Relaxed structures: P6/mmm YGa2(10-11) on Pm-3m KTaO3(110)

2 cells of YGa2(10-11) on 2 of KTaO3(110), with [1-210] along [001]; the film is strained by +3.0% and −4.4% in the plane and +1.0% along its normal. The learned potential PET-MAD placed the film on the substrate, for up to three pairs of terminations. DFT then relaxed up to 6 Å on each side of the interface, with the rest of the substrate held and the rest of the film rigid, and the same atoms of each slab alone.

The interface (20 Ga, 14 K, 42 O, 14 Ta and 10 Y atoms), relaxed in r2SCAN+rVV10:
100
Lattice="3.982 0 0 0 11.2629 0 0 0 46.08" pbc="T T F"
O 1.993 3.974 6.619
O 1.993 9.606 6.619
K 3.981 5.551 7.386
K 3.981 11.183 7.386
O 0 2.581 7.974
O 0 8.213 7.974
Ta 1.983 2.902 8.055
Ta 1.983 8.534 8.055
O 1.992 1.135 9.169
O 1.992 6.767 9.169
O 1.988 4.091 9.457
O 1.988 9.723 9.457
Ta 1.99 0.048 10.743
Ta 1.99 5.68 10.743
K 3.981 2.818 10.797
O 0 5.622 10.78
K 3.981 8.449 10.797
O 0 11.254 10.78
O 1.991 1.408 12.158
O 1.991 4.224 12.158
O 1.991 7.039 12.158
O 1.991 9.855 12.158
K 0 0 13.566
O 0 2.816 13.566
Ta 1.991 2.816 13.566
K 0 5.631 13.566
O 0 8.447 13.566
Ta 1.991 8.447 13.566
O 1.991 1.408 14.973
O 1.991 4.224 14.973
O 1.991 7.039 14.973
O 1.991 9.855 14.973
O 0 0 16.381
Ta 1.991 0 16.381
K 0 2.816 16.381
O 0 5.631 16.381
Ta 1.991 5.631 16.381
K 0 8.447 16.381
O 1.991 1.408 17.789
O 1.991 4.224 17.789
O 1.991 7.039 17.789
O 1.991 9.855 17.789
K 0 0 19.197
O 0 2.816 19.197
Ta 1.991 2.816 19.197
K 0 5.631 19.197
O 0 8.447 19.197
Ta 1.991 8.447 19.197
O 1.991 1.415 20.648
O 1.992 4.177 20.64
O 1.991 9.864 20.602
O 1.991 7.016 20.668
K 0 8.414 21.928
O 0 0 22.044
Ta 1.991 0.031 21.99
O 0.001 5.55 22.049
Ta 1.992 5.587 22.021
K 0 2.789 22.053
O 1.992 9.734 23.304
O 1.992 4.068 23.495
O 1.992 1.256 23.579
O 1.993 6.784 23.572
O 0.001 8.293 24.64
Ta 1.988 8.468 24.644
Ta 1.992 2.754 24.909
K 0.001 5.555 24.858
K 0 11.129 24.961
O 0.001 2.748 25.085
O 1.993 9.601 26.115
O 1.992 3.834 26.516
Ga 1.993 0.922 27.342
Y 0.001 3.386 27.682
Ga 0.002 6.994 27.787
Y 1.994 9.046 28.178
Ga 0.002 0.359 28.582
Ga 1.993 5.936 28.611
Ga 1.993 4.042 30.148
Ga 0.002 9.936 30.403
Y 1.993 0.934 30.792
Y 0.002 6.455 30.858
Ga 0.002 3.362 31.256
Ga 1.993 9.003 31.304
Ga 0.002 1.731 33.05
Ga 1.993 7.363 33.05
Y 1.993 4.123 33.52
Y 0.002 9.754 33.52
Ga 1.993 0.88 33.994
Ga 0.002 6.512 33.994
Ga 0 4.98 35.825
Ga 1.991 10.611 35.825
Y 0.003 1.724 36.219
Y 1.994 7.356 36.219
Ga 1.992 3.989 36.688
Ga 0.001 9.62 36.688
Ga 1.994 2.49 38.669
Ga 0.003 8.121 38.669
Y 0.002 4.822 38.918
Y 1.993 10.454 38.918
Ga 0.003 1.272 39.339
Ga 1.994 6.904 39.339

The strained slab of P6/mmm YGa2(10-11) alone (20 Ga and 10 Y atoms), relaxed in r2SCAN+rVV10:
30
Lattice="3.982 0 0 0 11.2629 0 0 0 25.6" pbc="T T F"
Ga 1.999 1.135 6.969
Ga 0.008 6.767 6.969
Y 0.007 3.229 7.397
Y 1.998 8.86 7.397
Ga 1.999 5.613 7.681
Ga 0.008 11.244 7.681
Ga 1.998 4.035 9.591
Ga 0.007 9.666 9.59
Y 1.998 0.713 10.083
Y 0.007 6.345 10.083
Ga 0.007 3.143 10.528
Ga 1.998 8.775 10.528
Ga 0.007 1.555 12.332
Ga 1.998 7.186 12.332
Y 1.999 3.946 12.802
Y 0.008 9.578 12.802
Ga 1.998 0.703 13.276
Ga 0.007 6.335 13.276
Ga 0.005 4.803 15.107
Ga 1.996 10.434 15.107
Y 0.008 1.548 15.5
Y 1.999 7.179 15.5
Ga 1.997 3.812 15.969
Ga 0.006 9.443 15.969
Ga 2 2.313 17.951
Ga 0.008 7.945 17.951
Y 0.007 4.646 18.199
Y 1.998 10.277 18.199
Ga 0.008 1.095 18.62
Ga 1.999 6.727 18.62
